Relaxed structures: Fm-3m BaF2(110) on R-3m RbPrSe2(10-14)

3 cells of BaF2(110) on 2 of RbPrSe2(10-14), with [1-10] along [1-210]; the film is strained by +1.8% and +0.6% in the plane and −1.0% along its normal. The learned potential PET-MAD placed the film on the substrate, for up to three pairs of terminations. DFT then relaxed up to 6 Å on each side of the interface, with the rest of the substrate held and the rest of the film rigid, and the same atoms of each slab alone.

The interface (27 Ba, 54 F, 12 Pr, 12 Rb and 24 Se atoms), relaxed in r2SCAN+rVV10:
129
Lattice="4.3778 0 0 0 18.7958 0 0 0 50.4" pbc="T T F"
Se 0.003 1.775 6.991
Se 0.003 11.173 6.991
Rb 2.195 8.479 7.056
Rb 2.195 17.877 7.056
Pr 2.188 3.685 7.373
Se 0 5.785 7.383
Pr 2.188 13.083 7.373
Se 0 15.183 7.383
Se 2.189 3.831 10.284
Se 2.189 13.229 10.284
Rb 0.001 1.173 10.386
Pr 4.376 5.929 10.376
Rb 0.001 10.571 10.386
Pr 4.376 15.327 10.376
Se 2.185 7.962 10.572
Se 2.185 17.36 10.572
Se 0 5.931 13.43
Se 0 15.329 13.43
Rb 2.189 3.28 13.623
Pr 2.189 7.979 13.623
Rb 2.189 12.678 13.623
Pr 2.189 17.377 13.623
Se 0 0.629 13.815
Se 0 10.027 13.815
Se 2.189 7.97 16.627
Se 2.189 17.368 16.627
Pr 0 0.62 16.819
Rb 0 5.319 16.819
Pr 0 10.018 16.819
Rb 0 14.717 16.819
Se 2.189 2.668 17.012
Se 2.189 12.066 17.012
Se 0.005 0.592 19.808
Se 0.004 10.031 19.851
Pr 2.194 2.645 20.007
Rb 2.193 7.373 19.963
Pr 2.193 12.064 20.026
Rb 2.194 16.755 20.014
Se 0.006 4.662 20.161
Se 0.005 14.127 20.226
Se 2.198 2.619 23.049
Se 2.198 12.166 23.017
Rb 0.01 0.085 23.113
Pr 0.009 4.661 23.144
Se 2.199 6.686 23.166
Pr 0.01 14.31 23.222
Se 2.199 16.261 23.476
Rb 0.01 9.391 23.58
F 0.011 4.736 25.58
F 0.011 13.8 25.6
F 0.013 1.244 26.076
Ba 2.202 18.561 26.15
F 0.012 10.835 26.17
Ba 2.201 12.273 26.184
Ba 2.201 6.251 26.263
F 0.012 7.663 26.27
F 0.013 17.227 26.306
Ba 0.014 2.903 28.066
Ba 0.013 15.513 28.147
F 2.203 1.396 28.219
F 2.203 4.48 28.159
F 2.203 13.932 28.163
Ba 0.013 9.259 28.302
F 2.202 10.792 28.312
F 2.202 17.019 28.279
F 2.202 7.742 28.379
F 0.014 1.408 30.323
F 0.014 4.495 30.319
Ba 2.203 6.052 30.409
F 0.014 7.607 30.425
F 0.013 10.855 30.435
Ba 2.203 12.392 30.416
F 0.014 13.937 30.352
F 0.014 17.051 30.358
Ba 2.203 18.628 30.38
F 2.204 1.403 32.539
Ba 0.013 2.959 32.538
F 2.201 4.514 32.538
F 2.204 7.668 32.539
Ba 0.013 9.224 32.538
F 2.201 10.78 32.538
F 2.204 13.933 32.539
Ba 0.013 15.489 32.538
F 2.201 17.045 32.538
F 0.012 1.382 34.693
F 0.015 4.535 34.693
Ba 2.202 6.091 34.693
F 0.012 7.647 34.693
F 0.015 10.801 34.693
Ba 2.202 12.357 34.693
F 0.012 13.912 34.693
F 0.015 17.066 34.693
Ba 2.202 18.622 34.693
F 2.204 1.403 36.848
Ba 0.013 2.959 36.847
F 2.201 4.514 36.847
F 2.204 7.668 36.848
Ba 0.013 9.224 36.847
F 2.201 10.78 36.847
F 2.204 13.933 36.848
Ba 0.013 15.489 36.847
F 2.201 17.045 36.847
F 0.013 1.389 39.022
F 0.014 4.527 39.022
Ba 2.2 6.091 38.989
F 0.013 7.654 39.022
F 0.014 10.793 39.022
Ba 2.2 12.357 38.989
F 0.013 13.919 39.022
F 0.014 17.058 39.022
Ba 2.2 18.622 38.989
F 2.203 1.39 41.164
F 2.201 4.528 41.165
F 2.203 7.656 41.164
F 2.201 10.793 41.165
F 2.203 13.921 41.164
F 2.201 17.059 41.165
Ba 0.011 2.959 41.252
Ba 0.011 9.225 41.252
Ba 0.011 15.49 41.252
Ba 2.201 6.09 43.197
Ba 2.201 12.355 43.197
Ba 2.201 18.621 43.197
F 0.014 1.264 43.277
F 0.016 4.65 43.288
F 0.014 7.529 43.277
F 0.016 10.916 43.288
F 0.014 13.794 43.277
F 0.016 17.181 43.288

The strained slab of Fm-3m BaF2(110) alone (27 Ba and 54 F atoms), relaxed in r2SCAN+rVV10:
81
Lattice="4.3778 0 0 0 18.7958 0 0 0 30.24" pbc="T T F"
F 0.027 1.266 6.534
F 0.029 4.659 6.524
F 0.027 7.534 6.534
F 0.029 10.919 6.525
F 0.027 13.799 6.536
F 0.029 17.185 6.525
Ba 2.215 6.096 6.617
Ba 2.214 12.359 6.617
Ba 2.214 18.624 6.617
F 2.216 1.396 8.649
Ba 0.024 2.963 8.558
F 2.214 4.53 8.648
Ba 0.024 9.229 8.562
F 2.216 13.926 8.65
Ba 0.024 15.493 8.559
F 2.214 17.06 8.649
F 2.216 7.662 8.651
F 2.214 10.796 8.651
F 0.026 1.391 10.794
F 0.027 4.532 10.794
Ba 2.214 6.094 10.826
F 0.026 7.658 10.794
F 0.027 10.796 10.794
Ba 2.215 12.36 10.826
F 0.026 13.921 10.795
F 0.027 17.061 10.794
Ba 2.214 18.625 10.826
F 2.217 1.405 12.968
Ba 0.027 2.961 12.967
F 2.214 4.517 12.967
F 2.217 7.67 12.968
Ba 0.027 9.226 12.967
F 2.214 10.782 12.967
F 2.217 13.935 12.968
Ba 0.027 15.491 12.967
F 2.214 17.047 12.967
F 0.025 1.384 15.121
F 0.028 4.537 15.122
Ba 2.216 6.093 15.122
F 0.025 7.649 15.121
F 0.028 10.803 15.122
Ba 2.216 12.359 15.122
F 0.025 13.915 15.121
F 0.028 17.068 15.122
Ba 2.216 18.624 15.122
F 2.217 1.405 17.277
Ba 0.027 2.961 17.276
F 2.214 4.517 17.276
F 2.217 7.67 17.277
Ba 0.027 9.226 17.276
F 2.214 10.782 17.276
F 2.217 13.935 17.277
Ba 0.027 15.491 17.276
F 2.214 17.047 17.276
Ba 2.214 6.093 19.418
Ba 2.214 12.359 19.418
Ba 2.214 18.624 19.418
F 0.026 1.391 19.451
F 0.027 4.53 19.451
F 0.026 7.656 19.451
F 0.027 10.795 19.451
F 0.026 13.921 19.451
F 0.027 17.06 19.451
F 2.217 1.393 21.593
F 2.215 4.53 21.594
F 2.217 7.658 21.593
F 2.215 10.796 21.594
F 2.217 13.923 21.593
F 2.215 17.061 21.594
Ba 0.025 2.962 21.681
Ba 0.025 9.227 21.681
Ba 0.025 15.492 21.681
Ba 2.215 6.092 23.626
Ba 2.215 12.358 23.626
Ba 2.215 18.623 23.626
F 0.027 1.266 23.706
F 0.03 4.653 23.717
F 0.027 7.531 23.706
F 0.03 10.918 23.717
F 0.027 13.796 23.706
F 0.03 17.183 23.717
